Relaxed structures: InAs/In0.0625Al0.9375As on InP(110)

Each layer is strained to the substrate's lattice, and an alloy is one quasirandom cell.

A superlattice of the two layers (Al30As64In34), relaxed in r2SCAN:
128
Lattice="8.3226 0 0 0 11.77 0 0 0 33.4918" pbc="T T T"
As 2.082 4.305 1.033
As 6.241 4.305 1.033
As 2.081 10.189 1.03
As 6.242 10.189 1.03
In 0 5.882 1.063
In 4.161 5.884 1.069
In 0 11.761 1.085
In 4.161 11.765 1.063
As 0 1.383 3.302
As 4.161 1.379 3.292
In 2.082 2.932 3.277
In 6.241 2.932 3.277
As 0 7.265 3.292
As 4.161 7.266 3.295
In 2.08 8.816 3.273
In 6.242 8.816 3.273
As 2.081 4.329 5.496
As 6.242 4.329 5.496
In 0 5.873 5.51
In 4.161 5.872 5.509
As 2.081 10.212 5.496
As 6.242 10.212 5.496
In 0 11.756 5.511
In 4.161 11.756 5.511
As 0 1.393 7.716
As 4.161 1.389 7.725
In 2.082 2.933 7.714
In 6.241 2.933 7.714
As 0 7.274 7.725
As 4.161 7.274 7.721
In 2.081 8.816 7.715
In 6.242 8.816 7.715
As 2.082 4.333 9.93
As 6.241 4.333 9.93
In 0 5.875 9.943
In 4.161 5.877 9.936
As 2.081 10.216 9.93
As 6.242 10.216 9.93
In 0 11.756 9.921
In 4.161 11.759 9.942
As 0 1.384 12.128
In 2.082 2.925 12.139
In 6.24 2.925 12.139
As 4.161 7.279 12.149
In 2.08 8.818 12.146
In 6.242 8.818 12.146
As 4.161 1.378 12.168
As 0 7.273 12.164
As 2.085 4.329 14.348
As 6.237 4.329 14.348
In 0 11.754 14.338
In 0 5.874 14.385
In 4.161 5.872 14.359
As 2.082 10.201 14.372
As 6.241 10.201 14.372
In 4.161 11.757 14.397
As 0 1.445 16.504
As 4.161 1.358 16.649
In 2.103 2.968 16.587
In 6.22 2.968 16.587
As 0 7.233 16.643
As 4.161 7.197 16.622
In 2.098 8.787 16.583
In 6.225 8.787 16.583
In 0 0 18.67
Al 4.161 0.011 18.696
As 2.081 4.516 18.735
As 6.242 4.516 18.735
Al 0 5.895 18.697
Al 4.161 5.89 18.694
As 2.183 10.311 18.729
As 6.139 10.311 18.729
As 4.161 1.55 20.645
As 0 7.432 20.645
As 0 1.63 20.726
Al 2.093 2.994 20.678
Al 6.229 2.994 20.678
As 4.161 7.407 20.657
Al 2.096 8.832 20.682
Al 6.227 8.832 20.682
Al 0 0.044 22.621
Al 4.161 0.033 22.62
As 2.09 4.503 22.637
As 6.233 4.503 22.637
Al 0 5.921 22.621
Al 4.161 5.91 22.622
As 2.078 10.37 22.634
As 6.245 10.37 22.634
As 0 1.619 24.52
As 4.161 1.537 24.598
Al 2.093 2.995 24.599
Al 6.229 2.995 24.599
As 0 7.422 24.597
As 4.161 7.398 24.588
Al 2.096 8.834 24.59
Al 6.226 8.834 24.59
In 0 0.01 26.595
Al 4.161 0.029 26.576
As 2.081 4.482 26.588
As 6.242 4.482 26.588
Al 0 5.916 26.574
Al 4.161 5.911 26.578
As 2.184 10.277 26.588
As 6.139 10.277 26.588
As 4.161 1.545 28.545
As 0 7.422 28.547
Al 2.094 3.002 28.583
Al 6.229 3.002 28.583
As 4.161 7.391 28.571
Al 2.098 8.831 28.582
Al 6.225 8.831 28.582
As 0 1.629 28.666
Al 0 0.038 30.55
Al 4.161 0.033 30.511
Al 0 5.919 30.519
Al 4.161 5.912 30.545
As 2.079 10.381 30.531
As 6.243 10.381 30.531
As 2.085 4.505 30.556
As 6.237 4.505 30.556
As 4.161 1.577 32.435
As 0 7.469 32.438
As 4.161 7.476 32.449
As 0 1.575 32.473
Al 2.08 2.953 32.487
Al 6.243 2.953 32.487
Al 2.08 8.847 32.477
Al 6.242 8.847 32.477
